Relaxed surfaces of Fe3Ga2 (C2/m)

Miller indices refer to the conventional cell with roughly a = 8.4 Å, b = 5.2 Å, c = 6.8 Å, beta = 111.1°. A slab's termination, or an adsorbate's site, needn't be the most stable one. Unless it was free, the lattice is the bulk crystal's, which may come from another functional.

A (001) slab (12 Fe and 8 Ga atoms, net moment 28.3 μB), relaxed in r2SCAN with the first 6 atoms held:
20
Lattice="4.9751 0 0 2.3747 4.3718 0 0 0 24.8568" pbc="T T F"
Fe 0.143 0.085 11.314
Fe 2.609 0.107 11.282
Fe 1.339 2.241 11.282
Ga 3.816 2.27 11.498
Ga 1.391 0.828 13.417
Ga 6.197 3.686 13.359
Ga 0.395 0.235 7.066
Ga 3.421 2.035 7.075
Ga 5.585 3.322 8.977
Fe 1.886 1.122 9.129
Fe 4.389 1.133 9.249
Fe 3.09 3.316 9.249
Ga 3.765 2.239 15.17
Fe 0.09 0.054 15.426
Fe 2.598 0.046 15.533
Fe 1.28 2.261 15.533
Fe 4.589 1.258 17.454
Fe 3.296 3.432 17.454
Fe 5.785 3.441 17.608
Ga 2.109 1.254 17.989

A (001) slab (24 Fe and 16 Ga atoms, net moment 56.9 μB), relaxed in r2SCAN:
40
Lattice="5.0867 0 0 0 8.5518 0 0 0 26.7759" pbc="T T F"
Ga 2.543 0.194 7.073
Ga 0 8.36 7.052
Ga 2.543 6.356 8.842
Ga 0 2.165 8.871
Fe 0 6.415 9.146
Fe 2.543 2.139 9.181
Fe 1.271 8.536 9.255
Fe 3.815 8.536 9.255
Fe 1.261 4.268 9.357
Fe 3.825 4.268 9.357
Fe 1.246 6.255 11.249
Fe 3.84 6.255 11.249
Fe 1.292 1.982 11.265
Fe 3.795 1.982 11.265
Fe 0 8.387 11.31
Fe 2.543 4.104 11.373
Ga 2.543 8.382 11.535
Ga 0 4.106 11.631
Ga 0 1.339 13.366
Ga 2.543 2.619 13.42
Ga 2.543 5.655 13.356
Ga 0 6.935 13.41
Ga 0 4.169 15.145
Ga 2.543 8.444 15.241
Fe 2.543 4.171 15.403
Fe 1.246 2.02 15.527
Fe 3.84 2.02 15.527
Fe 1.292 6.293 15.511
Fe 3.795 6.293 15.511
Fe 0 8.439 15.466
Fe 1.261 4.006 17.419
Fe 3.825 4.006 17.419
Fe 1.271 8.29 17.521
Fe 3.815 8.29 17.521
Fe 0 1.859 17.63
Fe 2.543 6.136 17.595
Ga 2.543 1.919 17.934
Ga 0 6.109 17.905
Ga 2.543 8.081 19.703
Ga 0 8.466 19.724

A (100) slab (18 Fe and 12 Ga atoms, net moment 43.1 μB), relaxed in r2SCAN:
30
Lattice="5.0867 0 0 0 6.6207 0 0 0 25.1932" pbc="T T F"
Ga 0 2.006 6.94
Fe 2.543 1.965 7.124
Fe 1.334 3.855 7.964
Fe 3.752 3.855 7.964
Ga 2.543 6.052 8.051
Fe 1.249 1.326 9.065
Fe 3.838 1.326 9.065
Ga 0 5.695 9.094
Fe 0 3.275 9.968
Ga 2.543 3.445 10.102
Ga 2.543 0.475 11.05
Fe 0 0.638 11.1
Fe 1.236 2.578 12.026
Fe 3.851 2.578 12.026
Ga 0 4.844 11.965
Fe 1.307 0.035 13.167
Fe 3.78 0.035 13.167
Ga 2.543 4.389 13.228
Fe 2.543 1.974 14.093
Ga 0 2.138 14.143
Ga 0 5.788 15.091
Fe 2.543 5.958 15.225
Fe 1.295 1.287 16.128
Fe 3.792 1.287 16.128
Ga 2.543 3.538 16.099
Ga 0 3.181 17.143
Fe 1.209 5.378 17.23
Fe 3.878 5.378 17.23
Fe 0 0.648 18.069
Ga 2.543 0.607 18.253

A (20-1) slab (18 Fe and 12 Ga atoms, net moment 42.7 μB), relaxed in r2SCAN:
30
Lattice="5.0867 0 0 -2.5434 6.6653 0 0 0 24.9432" pbc="T T F"
Ga 0 6.122 7.012
Fe 2.543 6.122 7.192
Fe -1.318 4.129 7.764
Fe 1.318 4.129 7.764
Ga 0 2.035 7.978
Ga 2.543 2.316 9.04
Fe 1.246 0.148 9.102
Fe 3.84 0.148 9.102
Fe 2.543 4.793 9.757
Ga 0 4.648 9.855
Fe 2.543 0.873 11.129
Ga 0 1.037 11.07
Ga 2.543 3.354 11.846
Fe -1.245 5.531 11.795
Fe 1.245 5.531 11.795
Fe 1.298 1.549 13.149
Fe 3.789 1.549 13.149
Ga 0 3.726 13.097
Fe 0 6.206 13.814
Ga 2.543 6.043 13.874
Ga 2.543 2.432 15.089
Fe 0 2.287 15.186
Fe 1.246 0.267 15.841
Fe 3.84 0.267 15.841
Ga 0 4.764 15.903
Ga 2.543 5.045 16.965
Fe 1.225 2.951 17.18
Fe 3.862 2.951 17.18
Fe 0 0.958 17.751
Ga 2.543 0.958 17.931

A (001) slab (12 Fe and 8 Ga atoms, net moment 25.2 μB), relaxed in RPBE with the first 10 atoms held:
20
Lattice="5.0314 0 0 2.3788 4.4335 0 0 0 24.9247" pbc="T T F"
Ga 0.511 0.306 5.826
Ga 3.086 1.846 5.84
Ga 5.49 3.285 7.737
Fe 1.776 1.063 7.948
Fe 4.301 1.058 7.972
Fe 2.966 3.289 7.972
Fe 6.184 2.176 10.057
Fe 4.841 4.421 10.057
Fe 7.372 4.411 10.074
Ga 3.658 2.189 10.267
Ga 1.238 0.741 12.192
Ga 6.067 3.63 12.154
Ga 3.628 2.17 13.955
Fe 7.346 4.395 14.234
Fe 6.148 2.196 14.335
Fe 4.842 4.379 14.335
Fe 4.462 1.177 16.264
Fe 3.147 3.375 16.264
Fe 5.664 3.389 16.414
Ga 1.951 1.167 16.819

A (001) slab with O added as an adsorbate (36 Fe, 24 Ga and 1 O atoms, net moment 75.1 μB), relaxed in RPBE with the first 30 atoms held:
61
Lattice="7.4102 4.4335 0 -0.2737 8.867 0 0 0 24.9247" pbc="T T F"
Ga 0.511 0.306 5.826
Ga 3.086 1.846 5.84
Ga 2.89 4.739 5.826
Ga 0.433 6.28 5.84
Ga 5.464 6.28 5.84
Ga 5.269 9.173 5.826
Ga 0.459 3.285 7.737
Ga 5.49 3.285 7.737
Ga 2.837 7.718 7.737
Fe 1.776 1.063 7.948
Fe 4.155 5.496 7.948
Fe 6.534 9.93 7.948
Fe 2.966 3.289 7.972
Fe 1.648 5.492 7.972
Fe 6.679 5.492 7.972
Fe 0.313 7.723 7.972
Fe 5.345 7.723 7.972
Fe 4.027 9.925 7.972
Fe 1.153 2.176 10.057
Fe 2.34 4.411 10.074
Fe 4.841 4.421 10.057
Fe 7.372 4.411 10.074
Fe 3.532 6.609 10.057
Fe 4.719 8.844 10.074
Fe 2.188 8.854 10.057
Fe 7.22 8.854 10.057
Fe 5.911 11.043 10.057
Ga 3.658 2.189 10.267
Ga 1.006 6.622 10.267
Ga 6.037 6.622 10.267
Ga 1.23 0.736 12.193
Ga 1.044 3.635 12.154
Ga 6.067 3.63 12.159
Ga 3.614 5.17 12.199
Ga 3.423 8.068 12.154
Ga 5.991 9.607 12.199
Ga 3.633 2.174 14.013
Ga 0.98 6.598 13.954
Ga 6.003 6.611 13.954
Fe 7.34 4.392 14.24
Fe 1.116 2.199 14.323
Fe 2.323 4.388 14.261
Fe 4.847 4.384 14.347
Fe 3.493 6.638 14.322
Fe 2.191 8.811 14.323
Fe 4.692 8.839 14.261
Fe 7.227 8.807 14.322
Fe 5.881 11.065 14.347
Fe 3.145 3.392 16.348
Fe 1.846 5.614 16.267
Fe 6.827 5.616 16.256
Fe 0.493 7.794 16.256
Fe 5.546 7.839 16.267
Fe 4.202 10.034 16.348
Fe 0.661 3.388 16.399
Fe 3.024 7.848 16.399
Fe 5.703 3.412 16.458
Ga 1.888 1.13 16.746
Ga 4.342 5.676 16.768
Ga 6.781 10.01 16.768
O 4.395 2.63 17.566

A (001) slab with O added as an adsorbate (36 Fe, 24 Ga and 1 O atoms, net moment 74.9 μB), relaxed in RPBE with the first 30 atoms held:
61
Lattice="7.4102 4.4335 0 -0.2737 8.867 0 0 0 24.9247" pbc="T T F"
Ga 0.511 0.306 5.826
Ga 3.086 1.846 5.84
Ga 2.89 4.739 5.826
Ga 0.433 6.28 5.84
Ga 5.464 6.28 5.84
Ga 5.269 9.173 5.826
Ga 0.459 3.285 7.737
Ga 5.49 3.285 7.737
Ga 2.837 7.718 7.737
Fe 1.776 1.063 7.948
Fe 4.155 5.496 7.948
Fe 6.534 9.93 7.948
Fe 2.966 3.289 7.972
Fe 1.648 5.492 7.972
Fe 6.679 5.492 7.972
Fe 0.313 7.723 7.972
Fe 5.345 7.723 7.972
Fe 4.027 9.925 7.972
Fe 1.153 2.176 10.057
Fe 2.34 4.411 10.074
Fe 4.841 4.421 10.057
Fe 7.372 4.411 10.074
Fe 3.532 6.609 10.057
Fe 4.719 8.844 10.074
Fe 2.188 8.854 10.057
Fe 7.22 8.854 10.057
Fe 5.911 11.043 10.057
Ga 3.658 2.189 10.267
Ga 1.006 6.622 10.267
Ga 6.037 6.622 10.267
Ga 1.032 3.627 12.15
Ga 6.063 3.628 12.15
Ga 3.619 5.18 12.191
Ga 3.424 8.069 12.167
Ga 0.97 9.607 12.191
Ga 5.98 9.599 12.202
Ga 0.977 6.605 13.953
Ga 6.004 6.627 14.011
Ga 3.373 11.025 14.011
Fe 2.321 4.394 14.228
Fe 7.348 4.401 14.228
Fe 1.122 2.199 14.319
Fe 4.847 4.383 14.319
Fe 3.491 6.63 14.349
Fe 2.187 8.809 14.349
Fe 4.699 8.832 14.285
Fe 7.227 8.811 14.319
Fe 5.876 11.069 14.319
Fe 3.107 3.333 16.264
Fe 1.799 5.595 16.256
Fe 6.785 5.595 16.264
Fe 0.476 7.807 16.256
Fe 0.588 3.371 16.388
Fe 5.503 7.79 16.39
Fe 4.161 10.032 16.39
Fe 5.354 12.224 16.388
Fe 2.943 7.781 16.457
Ga 6.736 10.05 16.689
Ga 1.861 1.175 16.769
Ga 4.294 5.518 16.769
O 4.228 8.551 17.58

A (001) slab (36 Fe and 24 Ga atoms, net moment 75.6 μB), relaxed in RPBE with the first 30 atoms held:
60
Lattice="7.4102 4.4335 0 -0.2737 8.867 0 0 0 24.9247" pbc="T T F"
Ga 0.511 0.306 5.826
Ga 3.086 1.846 5.84
Ga 2.89 4.739 5.826
Ga 0.433 6.28 5.84
Ga 5.464 6.28 5.84
Ga 5.269 9.173 5.826
Ga 0.459 3.285 7.737
Ga 5.49 3.285 7.737
Ga 2.837 7.718 7.737
Fe 1.776 1.063 7.948
Fe 4.155 5.496 7.948
Fe 6.534 9.93 7.948
Fe 2.966 3.289 7.972
Fe 1.648 5.492 7.972
Fe 6.679 5.492 7.972
Fe 0.313 7.723 7.972
Fe 5.345 7.723 7.972
Fe 4.027 9.925 7.972
Fe 1.153 2.176 10.057
Fe 2.34 4.411 10.074
Fe 4.841 4.421 10.057
Fe 7.372 4.411 10.074
Fe 3.532 6.609 10.057
Fe 4.719 8.844 10.074
Fe 2.188 8.854 10.057
Fe 7.22 8.854 10.057
Fe 5.911 11.043 10.057
Ga 3.658 2.189 10.267
Ga 1.006 6.622 10.267
Ga 6.037 6.622 10.267
Ga 1.237 0.74 12.194
Ga 1.036 3.63 12.154
Ga 6.066 3.63 12.155
Ga 3.617 5.174 12.194
Ga 3.415 8.063 12.154
Ga 5.995 9.608 12.194
Ga 3.628 2.17 13.961
Ga 0.975 6.604 13.96
Ga 6.006 6.604 13.96
Fe 2.313 4.395 14.238
Fe 7.345 4.394 14.238
Fe 4.692 8.828 14.238
Fe 1.117 2.196 14.338
Fe 4.843 4.379 14.34
Fe 3.496 6.63 14.339
Fe 2.19 8.813 14.338
Fe 7.221 8.813 14.339
Fe 5.875 11.064 14.34
Fe 3.152 3.378 16.27
Fe 1.814 5.613 16.268
Fe 6.845 5.613 16.267
Fe 0.499 7.811 16.267
Fe 5.53 7.812 16.268
Fe 4.193 10.047 16.27
Fe 0.638 3.391 16.42
Fe 5.669 3.392 16.424
Fe 3.016 7.826 16.42
Ga 1.956 1.17 16.82
Ga 4.336 5.606 16.821
Ga 6.716 10.037 16.821
